Relaxed structures: Ti2V2AlN3

The amount of O in Ti2V2AlN3 was varied, by putting it in place of one N atom (next to 6 Ti) in cells of 48 and 16 atoms. In each cell the atoms and the lattice relaxed.

Ti2V2AlN3 (P63/mmc), relaxed in PBEsol (our DFT code):
{"group": "P6_3/mmc", "cell": {"a": 2.92, "c": 22.698}, "sites": [["Al", "2c", "1/3", "2/3", 0.25], ["N", "2a", 0, 0, 0], ["N", "4f", "1/3", "2/3", 0.6089], ["Ti", "4f", "1/3", "2/3", 0.0559], ["V", "4e", 0, 0, 0.1542]]}

Ti2V2AlN3 (P63/mmc), relaxed in r2SCAN+D3(BJ)-ATM (our DFT code):
{"group": "P6_3/mmc", "cell": {"a": 2.927, "c": 22.782}, "sites": [["Al", "2c", "1/3", "2/3", 0.25], ["N", "2a", 0, 0, 0], ["N", "4f", "1/3", "2/3", 0.6086], ["Ti", "4f", "1/3", "2/3", 0.056], ["V", "4e", 0, 0, 0.1546]]}

Ti2V2AlN3 (P63/mmc), relaxed in HSE06 (our DFT code):
{"group": "P6_3/mmc", "cell": {"a": 2.918, "c": 22.693}, "sites": [["Al", "2c", "1/3", "2/3", 0.25], ["N", "2a", 0, 0, 0], ["N", "4f", "1/3", "2/3", 0.6082], ["Ti", "4f", "1/3", "2/3", 0.0564], ["V", "4e", 0, 0, 0.1541]]}

Ti2V2AlN3 (P63/mmc), relaxed in LDA (CP2K):
{"group": "P6_3/mmc", "cell": {"a": 2.898, "c": 22.479}, "sites": [["Al", "2c", "1/3", "2/3", 0.25], ["N", "2a", 0, 0, 0], ["N", "4f", "1/3", "2/3", 0.6092], ["Ti", "4f", "1/3", "2/3", 0.056], ["V", "4e", 0, 0, 0.1545]]}

O substituting for N (next to 6 Ti) in Ti2V2AlN3 (P63/mmc), 5.56% O, relaxed in r2SCAN (our DFT code):
{"group": "P-31m", "cell": {"a": 5.09, "c": 22.822}, "sites": [["Al", "6k", 0, 0.3329, 0.2501], ["N", "1b", 0, 0, 0.5], ["N", "2c", "1/3", "2/3", 0], ["N", "2d", "1/3", "2/3", 0.5], ["N", "6k", 0, 0.3303, 0.8912], ["N", "6k", 0, 0.3333, 0.6085], ["O", "1a", 0, 0, 0], ["Ti", "6k", 0, 0.3333, 0.444], ["Ti", "6k", 0, 0.345, 0.0575], ["V", "2e", 0, 0, 0.154], ["V", "2e", 0, 0, 0.3454], ["V", "4h", "1/3", "2/3", 0.1549], ["V", "4h", "1/3", "2/3", 0.3455]]}

O substituting for N (next to 6 Ti) in Ti2V2AlN3 (P63/mmc), 5.56% O, relaxed in PBEsol (our DFT code):
{"group": "P-31m", "cell": {"a": 5.064, "c": 22.673}, "sites": [["Al", "6k", 0, 0.333, 0.2501], ["N", "1b", 0, 0, 0.5], ["N", "2c", "1/3", "2/3", 0], ["N", "2d", "1/3", "2/3", 0.5], ["N", "6k", 0, 0.3308, 0.8909], ["N", "6k", 0, 0.3333, 0.6089], ["O", "1a", 0, 0, 0], ["Ti", "6k", 0, 0.3333, 0.444], ["Ti", "6k", 0, 0.3438, 0.0573], ["V", "2e", 0, 0, 0.1537], ["V", "2e", 0, 0, 0.3458], ["V", "4h", "1/3", "2/3", 0.1545], ["V", "4h", "1/3", "2/3", 0.3459]]}

O substituting for N (next to 6 Ti) in Ti2V2AlN3 (P63/mmc), 5.56% O, relaxed in r2SCAN+D3(BJ)-ATM (our DFT code):
{"group": "P-31m", "cell": {"a": 5.077, "c": 22.75}, "sites": [["Al", "6k", 0, 0.3329, 0.2502], ["N", "1b", 0, 0, 0.5], ["N", "2c", "1/3", "2/3", 0], ["N", "2d", "1/3", "2/3", 0.5], ["N", "6k", 0, 0.3304, 0.8911], ["N", "6k", 0, 0.3333, 0.6086], ["O", "1a", 0, 0, 0], ["Ti", "6k", 0, 0.3333, 0.444], ["Ti", "6k", 0, 0.3448, 0.0574], ["V", "2e", 0, 0, 0.1542], ["V", "2e", 0, 0, 0.3453], ["V", "4h", "1/3", "2/3", 0.1551], ["V", "4h", "1/3", "2/3", 0.3454]]}

O substituting for N (next to 6 Ti) in Ti2V2AlN3 (P63/mmc), 5.56% O, relaxed in HSE06 (our DFT code):
{"group": "P-31m", "cell": {"a": 5.064, "c": 22.666}, "sites": [["Al", "6k", 0, 0.3329, 0.2502], ["N", "1b", 0, 0, 0.5], ["N", "2c", "1/3", "2/3", 0], ["N", "2d", "1/3", "2/3", 0.5], ["N", "6k", 0, 0.3304, 0.8914], ["N", "6k", 0, 0.3332, 0.6082], ["O", "1a", 0, 0, 0], ["Ti", "6k", 0, 0.3333, 0.4436], ["Ti", "6k", 0, 0.3443, 0.0579], ["V", "2e", 0, 0, 0.1533], ["V", "2e", 0, 0, 0.3458], ["V", "4h", "1/3", "2/3", 0.1544], ["V", "4h", "1/3", "2/3", 0.346]]}

O substituting for N (next to 6 Ti) in Ti2V2AlN3 (P63/mmc), 16.7% O, relaxed in r2SCAN (our DFT code):
16
Lattice="2.9461 0 0 -1.4731 2.5514 0 0 0 22.819" pbc="T T T"
O 0 0 0
Ti 0 1.701 1.394
N 1.473 0.85 2.512
V 0 0 3.532
Al 0 1.701 5.723
V 0 0 7.89
N 1.473 0.85 8.937
Ti 0 1.701 10.132
N 0 0 11.409
Ti 1.473 0.85 12.687
N 0 1.701 13.882
V 0 0 14.929
Al 1.473 0.85 17.096
V 0 0 19.287
N 0 1.701 20.307
Ti 1.473 0.85 21.425

O substituting for N (next to 6 Ti) in Ti2V2AlN3 (P63/mmc), 16.7% O, relaxed in PBEsol (our DFT code):
16
Lattice="2.9303 0 0 -1.4651 2.5377 0 0 0 22.6805" pbc="T T T"
O 0 0 0
Ti 0 1.692 1.378
N 1.465 0.846 2.505
V 0 0 3.504
Al 0 1.692 5.69
V 0 0 7.849
N 1.465 0.846 8.875
Ti 0 1.692 10.073
N 0 0 11.34
Ti 1.465 0.846 12.608
N 0 1.692 13.805
V 0 0 14.831
Al 1.465 0.846 16.991
V 0 0 19.176
N 0 1.692 20.176
Ti 1.465 0.846 21.302

O substituting for N (next to 6 Ti) in Ti2V2AlN3 (P63/mmc), 16.7% O, relaxed in r2SCAN+D3(BJ)-ATM (our DFT code):
16
Lattice="2.9376 0 0 -1.4688 2.544 0 0 0 22.7602" pbc="T T T"
O 0 0 0
Ti 0 1.696 1.388
N 1.469 0.848 2.507
V 0 0 3.526
Al 0 1.696 5.709
V 0 0 7.865
N 1.469 0.848 8.912
Ti 0 1.696 10.106
N 0 0 11.38
Ti 1.469 0.848 12.655
N 0 1.696 13.848
V 0 0 14.895
Al 1.469 0.848 17.052
V 0 0 19.234
N 0 1.696 20.253
Ti 1.469 0.848 21.372

O substituting for N (next to 6 Ti) in Ti2V2AlN3 (P63/mmc), 16.7% O, relaxed in HSE06 (our DFT code):
16
Lattice="2.9311 0 0 -1.4655 2.5384 0 0 0 22.6799" pbc="T T T"
O 0 0 0
Ti 0 1.692 1.399
N 1.466 0.846 2.5
V 0 0 3.5
Al 0 1.692 5.697
V 0 0 7.852
N 1.466 0.846 8.892
Ti 0 1.692 10.062
N 0 0 11.34
Ti 1.466 0.846 12.618
N 0 1.692 13.787
V 0 0 14.828
Al 1.466 0.846 16.983
V 0 0 19.18
N 0 1.692 20.18
Ti 1.466 0.846 21.281

O substituting for N (next to 6 Ti) in Ti2V2AlN3 (P63/mmc), 16.7% O, relaxed in LDA (CP2K):
16
Lattice="2.9083 0 0 -1.4542 2.5187 0 0 0 22.4504" pbc="T T T"
O 0 0 0
Ti 0 1.679 1.358
N 1.454 0.84 2.481
V 0 0 3.473
Al 0 1.679 5.628
V 0 0 7.759
N 1.454 0.84 8.778
Ti 0 1.679 9.968
N 0 0 11.225
Ti 1.454 0.84 12.482
N 0 1.679 13.673
V 0 0 14.691
Al 1.454 0.84 16.822
V 0 0 18.978
N 0 1.679 19.969
Ti 1.454 0.84 21.092
